Relaxed structures from a DFT study of these cases:
- a 2-atom Mn cluster on monolayer WSe2
- a single Mn adatom on monolayer WSe2
- a 3-atom Mn cluster on monolayer WSe2
- a 4-atom Mn cluster on monolayer WSe2
- a 5-atom Mn cluster on monolayer WSe2
- a 6-atom Mn cluster on monolayer WSe2

They can include metastable forms and reference structures, such as a clean host or a free molecule. Learned potentials proposed many of the starting structures, and made any amorphous part.

A slab (Mn5Se32W16, net moment 25 μB), relaxed in r2SCAN+rVV10:
53
Lattice="13.1976 0 0 6.5988 11.4295 0 0 0 21.8" pbc="T T F"
Se 1.646 0.956 1.992
Se 4.951 0.956 2
Se 8.261 0.96 2.024
Se 11.55 0.962 2.018
Se 3.294 3.806 2
Se 6.599 3.795 1.974
Se 9.908 3.807 2.018
Se 13.191 3.806 2.022
Se 4.943 6.664 1.986
Se 8.258 6.651 1.992
Se 11.549 6.662 1.992
Se 14.841 6.665 2.001
Se 6.589 9.541 1.992
Se 9.925 9.541 1.962
Se 13.202 9.525 2
Se 16.483 9.532 1.974
W 6.594 5.675 3.64
W 8.28 8.59 3.598
W 11.541 8.563 3.649
W 18.11 8.587 3.639
W 13.201 0.017 3.673
W 1.65 2.848 3.671
W 4.954 2.865 3.663
W 8.23 2.888 3.675
W 11.544 2.856 3.692
W 9.915 5.709 3.673
W 13.189 5.72 3.671
W 16.489 5.71 3.657
W 14.857 8.572 3.664
W 9.887 11.428 3.651
W 13.194 11.427 3.665
W 16.514 11.398 3.676
Se 4.948 0.954 5.321
Se 8.251 0.954 5.323
Se 3.303 3.813 5.33
Se 13.206 3.815 5.347
Se 4.951 6.669 5.31
Se 8.223 6.684 5.321
Se 14.852 6.668 5.33
Se 6.6 9.494 5.322
Se 9.893 9.521 5.317
Se 13.197 9.522 5.321
Se 11.549 0.94 5.365
Se 1.663 0.954 5.358
Se 6.59 3.824 5.358
Se 9.888 3.817 5.365
Se 11.555 6.679 5.358
Se 16.505 9.509 5.359
Mn 9.79 5.982 7.411
Mn 6.767 11.211 7.404
Mn 8.532 8.744 7.659
Mn 7.19 6.336 7.781
Mn 5.776 8.782 7.781

A slab (Mn5Se32W16, net moment 5 μB), relaxed in r2SCAN+rVV10:
53
Lattice="13.1976 0 0 6.5988 11.4295 0 0 0 21.8" pbc="T T F"
Se 8.258 0.947 2.006
Se 11.539 0.946 2.016
Se 1.65 0.954 1.992
Se 4.948 0.954 1.987
Se 3.299 3.811 2.006
Se 6.601 3.812 1.993
Se 9.901 3.822 1.977
Se 13.195 3.809 2.001
Se 4.95 6.671 1.996
Se 8.253 6.668 1.996
Se 11.546 6.667 1.996
Se 14.846 6.672 2.004
Se 6.6 9.523 1.992
Se 9.897 9.523 1.991
Se 13.201 9.52 1.992
Se 16.5 9.536 2.025
W 8.271 2.873 3.646
W 13.183 11.42 3.649
W 9.894 0.006 3.694
W 1.646 2.849 3.664
W 4.955 2.85 3.661
W 11.517 2.868 3.657
W 6.6 5.719 3.659
W 9.898 5.714 3.66
W 13.192 5.717 3.663
W 16.498 5.721 3.666
W 4.967 8.566 3.667
W 8.248 8.574 3.659
W 11.544 8.574 3.658
W 14.837 8.573 3.673
W 6.613 11.414 3.656
W 9.897 11.426 3.654
Se 1.659 0.946 5.326
Se 4.946 0.949 5.329
Se 8.202 0.975 5.349
Se 3.303 3.808 5.323
Se 6.606 3.812 5.32
Se 9.894 3.802 5.348
Se 13.189 3.81 5.322
Se 4.957 6.658 5.336
Se 8.248 6.671 5.326
Se 11.546 6.673 5.326
Se 14.843 6.66 5.332
Se 6.61 9.521 5.336
Se 9.898 9.525 5.323
Se 13.188 9.529 5.336
Se 11.58 0.964 5.365
Se 16.505 9.491 5.353
Mn 9.955 0.091 7.148
Mn 9.677 2.709 7.887
Mn 7.548 0.984 7.983
Mn 9.564 0.733 9.761
Mn 7.93 2.876 9.784

A slab (Mn5Se32W16, net moment 23 μB), relaxed in r2SCAN+rVV10:
53
Lattice="13.1976 0 0 6.5988 11.4295 0 0 0 21.8" pbc="T T F"
Se 8.248 0.949 1.997
Se 1.651 0.956 1.955
Se 4.943 0.951 2
Se 11.556 0.952 2
Se 3.302 3.808 1.999
Se 6.595 3.805 2.013
Se 9.905 3.806 2.015
Se 13.2 3.813 2.005
Se 4.948 6.67 1.997
Se 8.25 6.672 2.014
Se 11.545 6.669 1.992
Se 14.845 6.67 1.984
Se 6.604 9.53 2.005
Se 9.9 9.531 2.008
Se 13.199 9.52 1.979
Se 16.494 9.522 1.977
W 14.847 8.575 3.65
W 13.195 11.404 3.647
W 16.497 11.407 3.647
W 0.024 0.014 3.654
W 3.275 0.016 3.656
W 1.652 2.837 3.651
W 4.942 2.848 3.676
W 11.555 2.849 3.677
W 8.247 2.851 3.672
W 6.593 5.716 3.672
W 9.907 5.719 3.673
W 13.198 5.74 3.655
W 16.483 5.728 3.651
W 8.25 8.579 3.678
W 11.57 8.568 3.655
W 18.125 8.581 3.651
Se 8.248 0.933 5.315
Se 1.65 0.973 5.343
Se 3.293 3.815 5.337
Se 6.599 3.809 5.335
Se 9.899 3.808 5.335
Se 13.204 3.819 5.341
Se 4.937 6.677 5.321
Se 8.249 6.664 5.335
Se 11.554 6.674 5.338
Se 14.844 6.685 5.327
Se 13.209 9.516 5.329
Se 16.486 9.52 5.327
Se 4.953 0.94 5.358
Se 11.546 0.939 5.354
Se 6.597 9.521 5.351
Se 9.906 9.518 5.353
Mn 9.67 11.37 7.348
Mn 6.886 11.341 7.369
Mn 3.032 2.628 7.827
Mn 13.508 2.617 7.823
Mn 1.677 1.001 9.344

A slab (Mn5Se32W16, net moment 5 μB), relaxed in r2SCAN+rVV10:
53
Lattice="13.1976 0 0 6.5988 11.4295 0 0 0 21.8" pbc="T T F"
Se 8.248 6.631 1.944
Se 1.657 0.948 2.011
Se 8.241 0.939 2.028
Se 4.954 0.955 2.013
Se 11.52 0.96 1.959
Se 3.308 3.818 1.994
Se 6.59 3.8 2.006
Se 9.896 3.808 2.007
Se 13.195 3.814 1.989
Se 4.941 6.678 1.999
Se 11.554 6.661 1.971
Se 14.852 6.676 2.01
Se 6.587 9.524 1.969
Se 9.918 9.534 1.988
Se 13.213 9.529 2.004
Se 16.503 9.525 2.026
W 13.135 0.015 3.624
W 6.602 5.729 3.643
W 8.246 8.524 3.585
W 11.573 8.546 3.649
W 3.329 0.004 3.673
W 9.927 0.015 3.679
W 11.557 2.84 3.659
W 4.933 2.861 3.681
W 8.241 2.859 3.671
W 14.854 2.888 3.652
W 3.298 5.714 3.671
W 9.908 5.739 3.651
W 13.185 5.718 3.658
W 4.963 8.569 3.676
W 14.845 8.571 3.684
W 13.178 11.414 3.692
Se 1.606 0.978 5.309
Se 8.252 0.955 5.34
Se 3.288 3.815 5.348
Se 6.601 3.827 5.328
Se 9.906 3.82 5.315
Se 13.193 3.818 5.323
Se 8.236 6.686 5.334
Se 11.547 6.667 5.343
Se 14.837 6.658 5.337
Se 6.676 9.546 5.321
Se 9.884 9.457 5.313
Se 4.945 0.964 5.387
Se 11.556 0.958 5.361
Se 4.962 6.647 5.359
Se 13.183 9.504 5.357
Se 16.497 9.533 5.361
Mn 5.129 8.561 7.228
Mn 9.663 11.428 7.202
Mn 7.631 7.512 7.812
Mn 9.916 8.906 7.909
Mn 7.344 10.082 7.864

A slab (Mn5Se32W16, net moment 25 μB), relaxed in r2SCAN+rVV10:
53
Lattice="13.1976 0 0 6.5988 11.4295 0 0 0 21.8" pbc="T T F"
Se 1.644 0.96 1.994
Se 4.95 0.955 2
Se 8.258 0.958 2.023
Se 11.547 0.96 2.016
Se 3.294 3.806 1.998
Se 6.601 3.79 1.975
Se 9.905 3.805 2.016
Se 13.188 3.804 2.014
Se 8.258 6.649 1.987
Se 4.941 6.662 1.979
Se 11.551 6.658 1.994
Se 14.841 6.665 1.998
Se 6.588 9.542 1.987
Se 9.925 9.54 1.956
Se 13.201 9.524 2
Se 16.481 9.537 1.975
W 6.591 5.674 3.634
W 8.285 8.593 3.593
W 18.108 8.586 3.634
W 13.2 0.019 3.672
W 1.649 2.857 3.672
W 4.954 2.866 3.664
W 8.237 2.879 3.679
W 11.55 2.859 3.692
W 9.915 5.708 3.672
W 13.196 5.715 3.672
W 16.49 5.711 3.656
W 11.54 8.567 3.651
W 14.857 8.572 3.664
W 9.89 11.425 3.651
W 13.195 11.428 3.668
W 16.51 11.408 3.679
Se 4.947 0.954 5.325
Se 8.248 0.952 5.335
Se 3.303 3.815 5.334
Se 4.949 6.667 5.315
Se 8.22 6.682 5.316
Se 14.854 6.667 5.334
Se 6.597 9.492 5.316
Se 9.891 9.52 5.322
Se 13.197 9.521 5.325
Se 11.551 0.945 5.375
Se 1.664 0.955 5.353
Se 6.59 3.823 5.356
Se 9.893 3.817 5.374
Se 13.207 3.816 5.351
Se 11.557 6.678 5.353
Se 16.505 9.511 5.356
Mn 9.764 5.948 7.378
Mn 6.728 11.203 7.373
Mn 8.491 8.718 7.627
Mn 7.145 6.305 7.744
Mn 5.728 8.757 7.744

A slab (Mn5Se32W16, net moment 3 μB), relaxed in r2SCAN+rVV10:
53
Lattice="13.1976 0 0 6.5988 11.4295 0 0 0 21.8" pbc="T T F"
Se 1.656 0.949 2.02
Se 4.936 0.95 2.009
Se 11.555 0.948 2.011
Se 8.256 0.953 1.989
Se 3.291 3.812 1.993
Se 6.601 3.812 1.984
Se 9.903 3.807 2.005
Se 13.205 3.806 2.011
Se 4.944 6.67 1.992
Se 8.247 6.664 1.984
Se 11.551 6.66 1.989
Se 14.848 6.665 1.991
Se 6.593 9.531 1.993
Se 9.894 9.537 2.009
Se 13.207 9.519 1.965
Se 16.499 9.525 1.991
W 11.576 8.576 3.634
W 13.208 11.403 3.635
W 3.296 0.002 3.691
W 1.661 2.86 3.679
W 4.951 2.886 3.652
W 8.239 2.858 3.661
W 11.551 2.856 3.673
W 6.598 5.715 3.653
W 9.893 5.722 3.661
W 13.202 5.721 3.664
W 16.496 5.716 3.661
W 8.224 8.556 3.652
W 14.848 8.572 3.652
W 18.145 8.572 3.661
W 6.602 11.418 3.679
W 16.493 11.423 3.664
Se 8.241 0.95 5.33
Se 11.539 0.948 5.337
Se 4.992 0.985 5.348
Se 3.308 3.823 5.339
Se 6.601 3.822 5.328
Se 9.893 3.813 5.327
Se 13.197 3.82 5.337
Se 4.949 6.668 5.323
Se 8.239 6.659 5.328
Se 11.546 6.675 5.331
Se 14.851 6.675 5.331
Se 6.591 9.51 5.339
Se 9.891 9.471 5.348
Se 13.192 9.528 5.346
Se 16.493 9.517 5.331
Se 1.628 0.965 5.37
Mn 10.007 11.368 7.127
Mn 11.339 9.033 7.503
Mn 12.698 11.366 7.505
Mn 13.329 9.434 9.212
Mn 11.027 10.774 9.482

A slab (Mn5Se32W16, net moment 3 μB), relaxed in r2SCAN+rVV10:
53
Lattice="13.1976 0 0 6.5988 11.4295 0 0 0 21.8" pbc="T T F"
Se 4.95 0.937 1.981
Se 8.249 0.949 1.988
Se 1.648 0.951 1.988
Se 11.549 0.952 1.99
Se 3.286 3.816 1.965
Se 6.6 3.824 2.012
Se 9.904 3.814 1.995
Se 13.195 3.809 1.991
Se 4.959 6.663 2.015
Se 8.242 6.665 2.013
Se 11.545 6.668 2.004
Se 14.852 6.667 2.006
Se 6.598 9.529 1.981
Se 9.894 9.52 1.999
Se 13.2 9.528 2.011
Se 16.501 9.525 2
W 4.906 2.85 3.626
W 1.654 2.859 3.65
W 3.296 0.002 3.654
W 6.602 0.015 3.668
W 9.903 0.006 3.658
W 8.268 2.843 3.651
W 11.555 2.848 3.657
W 3.304 5.687 3.664
W 6.601 5.73 3.69
W 9.895 5.71 3.668
W 13.197 5.708 3.664
W 4.969 8.589 3.659
W 8.225 8.586 3.66
W 11.544 8.573 3.669
W 14.855 8.574 3.67
W 6.599 11.424 3.657
Se 11.556 0.948 5.327
Se 1.647 0.953 5.32
Se 4.939 0.959 5.333
Se 8.259 0.951 5.345
Se 3.301 3.8 5.343
Se 6.564 3.757 5.339
Se 9.908 3.814 5.338
Se 13.205 3.802 5.325
Se 11.556 6.668 5.331
Se 14.849 6.659 5.327
Se 6.598 9.536 5.344
Se 9.89 9.534 5.324
Se 13.199 9.53 5.329
Se 16.506 9.533 5.327
Se 4.918 6.684 5.373
Se 8.285 6.69 5.378
Mn 6.637 5.646 6.997
Mn 8.293 3.48 7.489
Mn 5.575 3.206 7.656
Mn 4.597 5.481 8.583
Mn 6.97 4.732 9.394

A slab (Mn5Se32W16, net moment 11 μB), relaxed in PBEsol:
53
Lattice="13.0828 0 0 6.5414 11.33 0 0 0 21.6103" pbc="T T F"
Se 1.667 0.961 1.921
Se 11.394 0.96 1.907
Se 13.079 3.784 1.931
Se 8.171 6.566 1.911
Se 11.447 6.599 1.922
Se 6.517 9.434 1.929
Se 9.845 9.46 1.942
Se 4.893 0.932 2.012
Se 8.154 0.929 1.996
Se 3.297 3.799 1.956
Se 6.519 3.756 1.982
Se 9.791 3.774 1.954
Se 4.906 6.632 1.985
Se 14.73 6.624 1.962
Se 16.377 9.433 1.997
Se 13.117 9.452 1.974
W 13.058 0.049 3.537
W 8.194 8.464 3.548
W 9.826 0.004 3.647
W 8.168 2.831 3.648
W 11.443 2.829 3.607
W 1.652 2.86 3.597
W 6.545 5.665 3.625
W 9.819 5.675 3.617
W 13.078 5.671 3.61
W 16.344 5.679 3.646
W 11.481 8.467 3.608
W 4.878 2.833 3.668
W 4.925 8.504 3.675
W 14.734 8.487 3.659
W 9.775 11.326 3.652
W 13.068 11.307 3.68
Se 8.181 0.945 5.327
Se 1.529 0.994 5.292
Se 11.466 0.95 5.293
Se 3.242 3.784 5.324
Se 6.539 3.781 5.319
Se 9.825 3.784 5.295
Se 13.078 3.786 5.273
Se 8.175 6.628 5.3
Se 11.452 6.599 5.304
Se 14.702 6.597 5.321
Se 9.822 9.31 5.309
Se 13.077 9.409 5.333
Se 6.677 9.548 5.256
Se 4.87 0.925 5.382
Se 4.921 6.568 5.362
Se 16.363 9.455 5.383
Mn 5.17 8.538 6.857
Mn 9.481 11.204 6.864
Mn 7.383 7.637 7.641
Mn 7.146 10.047 7.637
Mn 9.42 8.853 7.672

A slab (Mn5Se32W16, net moment 3 μB), relaxed in rev-vdW-DF2:
53
Lattice="13.2181 0 0 6.609 11.4472 0 0 0 21.8338" pbc="T T F"
Se 4.951 0.948 2.014
Se 8.248 0.943 2.021
Se 1.663 0.96 1.97
Se 11.535 0.962 1.962
Se 3.317 3.829 1.983
Se 6.596 3.802 2.002
Se 9.904 3.812 1.991
Se 13.216 3.82 1.974
Se 8.261 6.643 1.953
Se 4.953 6.693 1.99
Se 11.566 6.668 1.952
Se 14.875 6.688 1.99
Se 6.599 9.535 1.966
Se 9.934 9.549 1.981
Se 13.243 9.546 1.996
Se 16.533 9.539 2.008
W 13.197 0.025 3.619
W 1.665 2.88 3.65
W 8.271 8.549 3.613
W 11.595 8.553 3.646
W 3.292 0.011 3.68
W 9.927 0.001 3.687
W 4.937 2.861 3.689
W 8.257 2.865 3.683
W 11.566 2.859 3.66
W 6.6 5.731 3.659
W 9.929 5.734 3.66
W 13.206 5.73 3.654
W 16.521 5.735 3.671
W 4.961 8.584 3.686
W 14.884 8.58 3.686
W 13.198 11.432 3.702
Se 1.589 0.986 5.35
Se 9.922 3.824 5.347
Se 13.217 3.827 5.334
Se 9.925 9.458 5.348
Se 6.699 9.586 5.314
Se 4.934 0.951 5.414
Se 8.259 0.955 5.366
Se 11.577 0.964 5.356
Se 3.291 3.826 5.364
Se 6.603 3.822 5.356
Se 4.972 6.664 5.386
Se 8.253 6.685 5.357
Se 11.568 6.675 5.361
Se 14.86 6.667 5.357
Se 13.213 9.514 5.37
Se 16.53 9.548 5.401
Mn 9.579 11.362 7.113
Mn 5.282 8.638 7.207
Mn 7.697 7.681 7.83
Mn 9.745 8.951 7.806
Mn 7.425 10.057 7.905

A slab (Mn5Se32W16, net moment 3 μB), relaxed in PBEsol:
53
Lattice="13.0828 0 0 6.5414 11.33 0 0 0 21.6103" pbc="T T F"
Se 1.632 0.947 1.948
Se 4.909 0.93 1.934
Se 8.176 0.944 1.943
Se 3.251 3.781 1.923
Se 9.823 3.782 1.949
Se 6.544 9.447 1.941
Se 11.448 0.947 1.953
Se 6.544 3.801 1.986
Se 13.08 3.77 1.959
Se 4.926 6.602 1.983
Se 8.164 6.604 1.966
Se 11.444 6.607 1.964
Se 14.723 6.609 1.96
Se 9.804 9.431 1.956
Se 13.086 9.444 1.967
Se 16.356 9.441 1.953
W 3.267 0 3.614
W 6.545 0.014 3.633
W 9.812 0.004 3.622
W 1.642 2.832 3.627
W 4.85 2.824 3.592
W 8.214 2.822 3.617
W 11.447 2.825 3.635
W 3.274 5.632 3.624
W 9.799 5.655 3.631
W 13.085 5.657 3.631
W 4.928 8.524 3.624
W 8.147 8.503 3.628
W 11.443 8.498 3.632
W 14.728 8.497 3.634
W 6.543 11.327 3.626
W 6.561 5.693 3.666
Se 1.636 0.94 5.296
Se 4.891 0.946 5.298
Se 8.188 0.945 5.315
Se 11.452 0.935 5.303
Se 6.509 3.687 5.296
Se 3.278 3.775 5.334
Se 9.818 3.789 5.331
Se 13.089 3.769 5.303
Se 11.454 6.608 5.299
Se 14.724 6.6 5.302
Se 13.084 9.445 5.301
Se 6.542 9.45 5.321
Se 9.803 9.45 5.294
Se 16.361 9.452 5.302
Se 8.24 6.649 5.393
Se 4.847 6.652 5.367
Mn 6.555 5.585 6.601
Mn 8.067 3.611 7.315
Mn 5.324 3.537 7.583
Mn 4.633 5.859 7.874
Mn 6.834 5.075 8.74

A slab (Mn5Se32W16, net moment 3 μB), relaxed in rev-vdW-DF2:
53
Lattice="13.2181 0 0 6.609 11.4472 0 0 0 21.8338" pbc="T T F"
Se 4.958 0.949 1.965
Se 1.651 0.965 1.978
Se 8.259 0.95 1.966
Se 11.569 0.965 1.98
Se 3.292 3.825 1.972
Se 6.602 3.835 2.017
Se 9.931 3.82 1.961
Se 13.221 3.816 1.99
Se 4.97 6.666 2.009
Se 8.244 6.669 2.015
Se 11.557 6.671 1.997
Se 14.879 6.672 2
Se 6.609 9.546 1.967
Se 9.915 9.537 1.977
Se 13.219 9.533 1.989
Se 16.525 9.536 1.98
W 8.303 2.863 3.641
W 0.003 0.003 3.659
W 3.304 0.004 3.652
W 6.606 0.005 3.66
W 9.916 0.004 3.653
W 4.91 2.849 3.653
W 1.659 2.865 3.67
W 11.565 2.868 3.669
W 3.315 5.699 3.68
W 6.602 5.735 3.712
W 9.906 5.687 3.671
W 13.218 5.716 3.673
W 4.973 8.601 3.659
W 8.248 8.616 3.657
W 11.559 8.588 3.669
W 14.878 8.587 3.671
Se 4.947 0.945 5.343
Se 1.654 0.951 5.344
Se 8.266 0.954 5.337
Se 11.568 0.951 5.342
Se 13.219 9.543 5.346
Se 9.911 9.557 5.342
Se 16.529 9.553 5.343
Se 6.605 3.7 5.375
Se 3.319 3.812 5.387
Se 9.902 3.798 5.375
Se 13.222 3.812 5.355
Se 4.919 6.719 5.417
Se 8.295 6.731 5.399
Se 11.563 6.671 5.352
Se 14.868 6.676 5.352
Se 6.608 9.554 5.357
Mn 6.6 5.659 6.748
Mn 8.999 5.232 7.583
Mn 7.006 3.386 7.865
Mn 4.824 4.606 7.908
Mn 6.953 5.556 8.936

A slab (Mn6Se32W16), relaxed in r2SCAN+rVV10:
54
Lattice="13.1976 0 0 6.5988 11.4295 0 0 0 21.8" pbc="T T F"
Se 4.939 6.626 1.917
Se 1.664 0.964 1.987
Se 4.938 0.951 2.023
Se 8.221 0.964 1.952
Se 11.543 0.956 1.972
Se 3.297 3.819 2.017
Se 6.616 3.821 2.022
Se 9.902 3.813 2.001
Se 13.203 3.812 2.001
Se 8.246 6.66 1.99
Se 11.55 6.668 2.006
Se 14.854 6.657 1.99
Se 6.613 9.522 2.014
Se 9.895 9.526 2.008
Se 13.189 9.528 1.996
Se 16.507 9.537 2.007
W 13.207 0.048 3.639
W 9.851 0.072 3.637
W 4.96 8.451 3.614
W 14.832 8.553 3.644
W 6.619 0.009 3.663
W 8.268 2.826 3.666
W 11.55 2.849 3.656
W 4.948 2.868 3.673
W 14.837 2.856 3.673
W 3.324 5.746 3.669
W 9.895 5.714 3.663
W 13.206 5.714 3.668
W 6.556 5.765 3.656
W 8.275 8.535 3.672
W 11.541 8.566 3.666
W 9.867 11.424 3.681
Se 11.537 0.945 5.333
Se 4.95 0.957 5.326
Se 3.298 3.823 5.33
Se 6.609 3.828 5.312
Se 9.912 3.806 5.33
Se 13.19 3.81 5.336
Se 11.55 6.659 5.332
Se 14.866 6.682 5.348
Se 6.57 9.521 5.301
Se 13.211 9.518 5.331
Se 16.527 9.528 5.279
Se 1.629 0.949 5.364
Se 8.245 0.946 5.387
Se 8.244 6.631 5.361
Se 4.952 6.685 5.422
Se 9.914 9.524 5.368
Mn 8.187 8.552 7.168
Mn 14.801 10.514 7.414
Mn 16.028 8.145 7.637
Mn 5.562 8.334 7.684
Mn 6.932 10.879 7.652
Mn 17.422 10.642 7.863

A slab (Mn6Se32W16, net moment 28 μB), relaxed in r2SCAN+rVV10:
54
Lattice="13.1976 0 0 6.5988 11.4295 0 0 0 21.8" pbc="T T F"
Se 1.642 0.946 1.986
Se 11.541 0.939 1.971
Se 4.95 0.954 1.99
Se 8.259 0.953 1.994
Se 3.306 3.818 1.986
Se 6.604 3.819 1.995
Se 9.909 3.816 2.009
Se 13.203 3.81 1.991
Se 4.951 6.667 2.021
Se 8.234 6.667 1.975
Se 11.551 6.672 1.99
Se 14.843 6.664 2.024
Se 6.607 9.529 2.026
Se 9.888 9.523 1.984
Se 13.209 9.528 1.983
Se 16.498 9.526 2.021
W 1.672 2.844 3.642
W 11.568 2.807 3.65
W 11.547 8.601 3.639
W 9.892 11.426 3.648
W 9.905 0.014 3.676
W 13.18 0.029 3.67
W 8.233 2.849 3.654
W 4.948 2.861 3.653
W 3.301 5.698 3.678
W 6.613 5.712 3.677
W 13.174 5.701 3.662
W 9.869 5.756 3.65
W 8.266 8.544 3.67
W 4.949 8.571 3.683
W 14.833 8.582 3.677
W 13.201 11.427 3.652
Se 1.662 0.949 5.327
Se 4.947 0.951 5.309
Se 8.238 0.954 5.331
Se 3.307 3.792 5.332
Se 6.595 3.799 5.332
Se 9.895 3.804 5.338
Se 13.214 3.773 5.321
Se 4.953 6.663 5.341
Se 11.528 6.705 5.314
Se 14.844 6.665 5.345
Se 6.613 9.533 5.327
Se 9.903 9.538 5.327
Se 13.187 9.541 5.33
Se 16.495 9.531 5.339
Se 11.542 0.954 5.38
Se 8.247 6.662 5.38
Mn 12.911 5.568 7.329
Mn 11.61 3.221 7.426
Mn 10.219 5.626 7.383
Mn 12.86 3.986 9.627
Mn 11.476 6.39 9.587
Mn 10.235 4.072 9.684

A slab (Mn6Se32W16, net moment 28 μB), relaxed in r2SCAN+rVV10:
54
Lattice="13.1976 0 0 6.5988 11.4295 0 0 0 21.8" pbc="T T F"
Se 1.656 0.955 2
Se 4.95 0.954 1.996
Se 8.247 0.952 1.993
Se 11.549 0.956 1.994
Se 3.299 3.804 1.986
Se 6.595 3.812 1.998
Se 9.9 3.817 2.023
Se 13.2 3.802 1.97
Se 4.953 6.664 1.998
Se 8.252 6.66 2.018
Se 11.542 6.664 2.003
Se 14.848 6.669 1.997
Se 6.607 9.524 2.007
Se 9.895 9.526 1.99
Se 13.199 9.529 1.984
Se 16.501 9.528 2.001
W 13.193 5.682 3.644
W 9.896 0.009 3.663
W 13.196 0.008 3.663
W 8.226 2.844 3.661
W 4.943 2.858 3.661
W 11.578 2.855 3.656
W 14.848 2.867 3.655
W 3.304 5.695 3.652
W 6.588 5.704 3.673
W 9.898 5.725 3.685
W 4.948 8.566 3.665
W 8.263 8.576 3.669
W 11.546 8.59 3.65
W 14.835 8.588 3.656
W 9.903 11.426 3.662
W 13.196 11.427 3.657
Se 8.24 0.944 5.329
Se 1.655 0.957 5.324
Se 4.95 0.952 5.326
Se 11.553 0.954 5.332
Se 3.292 3.814 5.343
Se 6.59 3.799 5.337
Se 9.897 3.767 5.336
Se 4.931 6.664 5.334
Se 14.839 6.659 5.316
Se 6.599 9.532 5.326
Se 9.909 9.529 5.342
Se 13.191 9.531 5.334
Se 16.496 9.529 5.323
Se 13.2 3.819 5.353
Se 8.219 6.681 5.352
Se 11.601 6.696 5.363
Mn 9.884 5.636 7.148
Mn 14.739 5.551 7.756
Mn 12.236 4.228 7.911
Mn 12.258 6.8 7.926
Mn 10.658 5.585 9.714
Mn 13.313 5.631 10.074

A slab (Mn6Se32W16, net moment 28 μB), relaxed in r2SCAN+rVV10:
54
Lattice="13.1976 0 0 6.5988 11.4295 0 0 0 21.8" pbc="T T F"
Se 4.95 0.945 1.985
Se 11.544 0.95 1.998
Se 1.644 0.958 2.024
Se 8.257 0.952 1.994
Se 3.291 3.81 2.001
Se 6.603 3.815 1.978
Se 9.899 3.809 1.99
Se 13.209 3.812 2.02
Se 4.952 6.67 2.001
Se 8.248 6.667 2.003
Se 11.551 6.664 1.988
Se 14.848 6.668 1.988
Se 6.594 9.526 2.006
Se 9.902 9.53 2.011
Se 13.197 9.528 1.988
Se 16.498 9.53 1.972
W 4.964 2.846 3.639
W 14.859 8.591 3.642
W 3.315 0.008 3.671
W 6.601 0.001 3.655
W 11.531 2.849 3.657
W 1.659 2.861 3.688
W 8.243 2.861 3.651
W 6.603 5.697 3.66
W 9.905 5.709 3.66
W 13.193 5.737 3.662
W 16.488 5.716 3.661
W 8.244 8.57 3.668
W 11.559 8.56 3.661
W 18.118 8.586 3.66
W 16.495 11.416 3.658
W 19.774 11.425 3.675
Se 1.645 0.914 5.349
Se 4.966 0.958 5.334
Se 8.247 0.956 5.319
Se 11.53 0.953 5.336
Se 3.347 3.831 5.344
Se 6.599 3.797 5.331
Se 9.887 3.806 5.325
Se 13.166 3.838 5.344
Se 4.941 6.672 5.348
Se 8.254 6.66 5.323
Se 11.543 6.67 5.342
Se 6.585 9.511 5.333
Se 9.91 9.518 5.323
Se 13.207 9.528 5.322
Se 14.858 6.679 5.354
Se 16.488 9.504 5.36
Mn 14.803 2.849 7.138
Mn 16.438 7.274 7.497
Mn 14.372 5.432 7.84
Mn 3.584 4.55 7.939
Mn 15.011 3.581 9.719
Mn 15.966 6.113 9.968

A slab (Mn6Se32W16), relaxed in r2SCAN+rVV10:
54
Lattice="13.1976 0 0 6.5988 11.4295 0 0 0 21.8" pbc="T T F"
Se 1.653 0.946 1.994
Se 4.947 0.943 1.993
Se 11.554 0.945 1.985
Se 8.246 0.957 2.015
Se 3.295 3.816 1.977
Se 6.612 3.802 2.009
Se 9.903 3.804 1.989
Se 13.197 3.806 1.991
Se 4.928 6.688 1.965
Se 8.261 6.664 1.961
Se 11.551 6.673 1.988
Se 14.849 6.669 2
Se 6.591 9.514 2.027
Se 9.896 9.524 1.988
Se 13.197 9.527 2.008
Se 16.498 9.529 2.021
W 4.922 2.847 3.647
W 9.9 5.713 3.645
W 6.584 5.767 3.606
W 6.582 0.007 3.674
W 9.919 0.027 3.67
W 13.197 0.021 3.668
W 11.55 2.838 3.653
W 1.657 2.858 3.651
W 8.283 2.857 3.676
W 3.313 5.711 3.656
W 13.193 5.712 3.657
W 4.935 8.539 3.681
W 8.272 8.544 3.65
W 11.536 8.573 3.663
W 14.84 8.565 3.671
W 9.896 11.423 3.664
Se 1.658 0.964 5.33
Se 4.939 0.966 5.342
Se 3.299 3.808 5.334
Se 6.57 3.842 5.325
Se 13.204 3.806 5.317
Se 8.232 6.631 5.339
Se 11.546 6.666 5.325
Se 14.849 6.652 5.329
Se 6.629 9.536 5.348
Se 9.892 9.514 5.34
Se 13.182 9.518 5.334
Se 16.471 9.547 5.337
Se 8.236 0.94 5.363
Se 11.559 0.961 5.352
Se 9.937 3.842 5.351
Se 4.963 6.632 5.394
Mn 8.284 2.907 7.1
Mn 18.192 8.695 7.145
Mn 7.66 8.059 7.648
Mn 5.819 3.707 7.855
Mn 7.95 5.411 8.008
Mn 5.552 6.368 8.058
